Relaxed crystal structures

Li2Au (I4/mcm), relaxed in r2SCAN:
{"group": "I4/mcm", "cell": {"a": 6.26, "c": 5.465}, "sites": [["Au", "4a", 0, 0, 0.25], ["Li", "8h", 0.1747, 0.6747, 0]]}

Rb2Au (Fm-3m), relaxed in r2SCAN:
{"group": "Fm-3m", "cell": {"a": 8.295}, "sites": [["Au", "4a", 0, 0, 0], ["Rb", "8c", 0.25, 0.25, 0.25]]}

Cs2Au (Fm-3m), relaxed in r2SCAN:
{"group": "Fm-3m", "cell": {"a": 8.623}, "sites": [["Au", "4a", 0, 0, 0], ["Cs", "8c", 0.25, 0.25, 0.25]]}

K2Au (Fd-3m), relaxed in PBE:
{"group": "Fd-3m", "origin": 2, "cell": {"a": 13.517}, "sites": [["Au", "16c", 0, 0, 0], ["K", "32e", 0.2473, 0.2473, 0.2473]]}

K2Au (I4/mmm), relaxed in PBE:
{"group": "I4/mmm", "cell": {"a": 5.789, "c": 15.586}, "sites": [["Au", "4e", 0, 0, 0.1178], ["K", "4c", 0, 0.5, 0], ["K", "4d", 0, 0.5, 0.25]]}

K2Au (Fm-3m), relaxed in PBE:
{"group": "Fm-3m", "cell": {"a": 8.076}, "sites": [["Au", "4a", 0, 0, 0], ["K", "8c", 0.25, 0.25, 0.25]]}

Cs2Au (Pnma), relaxed in PBE:
{"group": "Pnma", "cell": {"a": 9.461, "b": 5.863, "c": 11.555}, "sites": [["Au", "4c", 0.2537, 0.25, 0.105], ["Cs", "4c", 0.8585, 0.25, 0.0781], ["Cs", "4c", 0.9851, 0.25, 0.6613]]}
